Relaxed crystal structures

TlAg2AsS4 (I222), relaxed in r2SCAN+rVV10:
{"group": "I222", "cell": {"a": 6.816, "b": 6.744, "c": 8.021}, "sites": [["Ag", "4j", 0, 0.5, 0.2959], ["Tl", "2a", 0, 0, 0], ["As", "2c", 0, 0, 0.5], ["S", "8k", 0.1904, 0.1888, 0.3493]]}

TlAg2AsS4 (I-42m), relaxed in r2SCAN+rVV10:
{"group": "I-42m", "cell": {"a": 6.75, "c": 8.098}, "sites": [["Ag", "4d", 0, 0.5, 0.25], ["Tl", "2a", 0, 0, 0], ["As", "2b", 0, 0, 0.5], ["S", "8i", 0.1904, 0.1904, 0.3509]]}

Ag2CdSnS4 (Pc), relaxed in r2SCAN+rVV10:
{"group": "Pn", "cell": {"a": 8.184, "b": 7.042, "c": 6.727, "beta": 90.11}, "sites": [["Ag", "2a", 0.252, 0.3296, 0], ["Cd", "2a", 0.7445, 0.3238, -0.008], ["Ag", "2a", -0.0015, 0.8429, -0.0114], ["Sn", "2a", -0.0024, 0.1743, 0.4896], ["S", "2a", -0.004, 0.853, 0.3664], ["S", "2a", -0.0001, 0.1781, 0.8475], ["S", "2a", 0.2412, 0.3331, 0.374], ["S", "2a", 0.7545, 0.3304, 0.3698]]}

Ag2AuAsS4 (Pmn21), relaxed in r2SCAN+rVV10:
{"group": "Pmn2_1", "cell": {"a": 7.684, "b": 7.1, "c": 6.373}, "sites": [["Ag", "4b", 0.2857, 0.2751, 0], ["Au", "2a", 0, 0.7176, -0.0855], ["As", "2a", 0, 0.1831, 0.4964], ["S", "2a", 0, 0.9265, 0.307], ["S", "2a", 0, 0.1454, 0.8307], ["S", "4b", 0.2123, 0.3717, 0.3754]]}

Ag2PbCdS4 (Pc), relaxed in r2SCAN+rVV10:
{"group": "Pn", "cell": {"a": 8.271, "b": 7.13, "c": 6.776, "beta": 89.99}, "sites": [["Ag", "2a", 0.251, 0.3351, 0], ["Cd", "2a", 0.75, 0.3273, -0.005], ["Ag", "2a", 0.0034, 0.8356, -0.0029], ["Pb", "2a", 0.0034, 0.1705, 0.4957], ["S", "2a", -0.0014, 0.837, 0.3703], ["S", "2a", 0.004, 0.1706, 0.8691], ["S", "2a", 0.2549, 0.336, 0.372], ["S", "2a", 0.7517, 0.3332, 0.3709]]}

Ag2HgSnS4 (Pc), relaxed in r2SCAN+rVV10:
{"group": "Pn", "cell": {"a": 8.18, "b": 7.053, "c": 6.749, "beta": 90.22}, "sites": [["Ag", "2a", 0.252, 0.3242, 0], ["Hg", "2a", 0.7416, 0.3182, -0.0083], ["Ag", "2a", 0.0007, 0.8425, -0.0185], ["Sn", "2a", -0.0019, 0.1771, 0.4851], ["S", "2a", -0.007, 0.8569, 0.3583], ["S", "2a", 0.0009, 0.1766, 0.8424], ["S", "2a", 0.2429, 0.3339, 0.3711], ["S", "2a", 0.7544, 0.3362, 0.3694]]}

Ag2PbSnS4 (I222), relaxed in r2SCAN+rVV10:
{"group": "I222", "cell": {"a": 7.095, "b": 6.914, "c": 7.578}, "sites": [["Ag", "4j", 0, 0.5, 0.3053], ["Pb", "2a", 0, 0, 0], ["Sn", "2c", 0, 0, 0.5], ["S", "8k", 0.1949, 0.2019, 0.3176]]}

Ag2HgSnS4 (P-42c), relaxed in r2SCAN+rVV10:
{"group": "P-42c", "cell": {"a": 5.86, "c": 11.34}, "sites": [["Ag", "2e", 0, 0, 0], ["Hg", "2f", 0.5, 0.5, 0], ["Ag", "2b", 0.5, 0, 0.25], ["Sn", "2d", 0, 0.5, 0.25], ["S", "8n", 0.2374, 0.2565, 0.1292]]}

Ag2HgSnS4 (P2/m), relaxed in r2SCAN+rVV10:
{"group": "P2/m", "cell": {"a": 6.708, "b": 3.768, "c": 6.652, "beta": 110.19}, "sites": [["Sn", "1a", 0, 0, 0], ["Hg", "1e", 0.5, 0.5, 0], ["Ag", "1f", 0, 0.5, 0.5], ["Ag", "1g", 0.5, 0, 0.5], ["S", "2m", 0.7547, 0, 0.2336], ["S", "2n", 0.2302, 0.5, 0.2554]]}
